Relaxed surfaces of CdZnTeSe (R3m)

Miller indices refer to the conventional cell with roughly a = 4.3 Å, c = 21.1 Å. A slab's termination, or an adsorbate's site, needn't be the most stable one. Unless it was free, the lattice is the bulk crystal's, which may come from another functional.

A (11-20) slab (7 Cd, 7 Se, 7 Te and 7 Zn atoms), relaxed in r2SCAN:
28
Lattice="7.4899 0 0 -2.5069 7.0743 0 0 0 27.3796" pbc="T T F"
Se -0.017 2.687 7.026
Te 2.246 6.146 7.001
Cd 7.169 0.206 7.725
Zn 2.027 3.678 7.724
Cd -1.186 3.49 9.248
Zn 1.148 6.942 9.254
Te 3.637 2.532 9.389
Se -1.177 6.147 9.395
Se 0.047 2.623 11.492
Zn 2.364 3.433 11.546
Te 2.358 6.09 11.499
Cd -2.458 7.032 11.562
Te 3.619 2.543 13.69
Cd -1.195 3.474 13.69
Se -1.173 6.137 13.69
Zn 1.135 6.964 13.69
Zn 2.364 3.433 15.834
Cd -2.458 7.032 15.818
Se 0.047 2.623 15.888
Te 2.358 6.09 15.881
Te 3.637 2.532 17.991
Se -1.177 6.147 17.984
Cd -1.186 3.49 18.132
Zn 1.148 6.942 18.125
Cd 7.169 0.206 19.655
Zn 2.027 3.678 19.656
Se -0.017 2.687 20.354
Te 2.246 6.146 20.379

A (01-18) slab (7 Cd, 7 Se, 7 Te and 7 Zn atoms), relaxed in r2SCAN with the first 12 atoms held:
28
Lattice="4.3332 0 0 0 12.2467 0 0 0 27.5233" pbc="T T F"
Zn 2.167 2.91 11.52
Te 0 4.438 11.517
Cd 2.167 9.136 11.665
Se 0 10.677 11.68
Te 2.167 1.372 13.68
Zn 0 12.09 13.683
Cd 0 6.069 13.829
Se 2.167 7.611 13.843
Zn 2.167 9.024 15.846
Te 0 10.552 15.843
Cd 2.167 3.003 15.992
Se 0 4.544 16.007
Te 0 10.681 7.019
Se 0 4.677 7.186
Zn 2.167 9.475 7.753
Cd 2.167 3.442 7.866
Zn 0 5.923 9.271
Te 2.167 7.468 9.381
Cd 0 12.135 9.429
Se 2.167 1.453 9.542
Te 2.167 7.447 17.973
Se 2.167 1.444 18.145
Zn 0 5.901 18.086
Cd 0 12.127 18.249
Zn 2.167 3.315 19.637
Cd 2.167 9.542 19.797
Te 0 4.536 20.335
Se 0 10.772 20.503

A (01-15) slab (6 Cd, 6 Se, 6 Te and 6 Zn atoms), relaxed in r2SCAN with the first 10 atoms held:
24
Lattice="4.3332 0 0 2.1666 9.4318 0 0 0 30.0499" pbc="T T F"
Zn 2.167 5.296 11.624
Se 4.333 0.973 12.808
Cd 4.333 8.901 13.147
Te 2.167 4.294 14.079
Zn 4.333 2.807 14.433
Se 4.333 7.916 15.617
Cd 2.167 6.412 15.956
Te 4.333 1.806 16.888
Zn 2.167 0.319 17.242
Se 2.167 5.427 18.426
Se 4.333 5.994 7.083
Cd 2.167 4.985 8.019
Te 2.167 9.305 8.261
Zn 4.333 7.85 8.682
Se 2.167 3.396 10.111
Cd 4.333 1.817 10.185
Te 4.333 6.793 11.276
Cd 4.333 3.932 18.661
Te 4.333 8.644 19.681
Zn 2.167 7.167 20.146
Cd 2.167 1.599 20.982
Se 4.333 3 21.308
Zn 4.333 5.183 22.302
Te 2.167 6.496 22.716
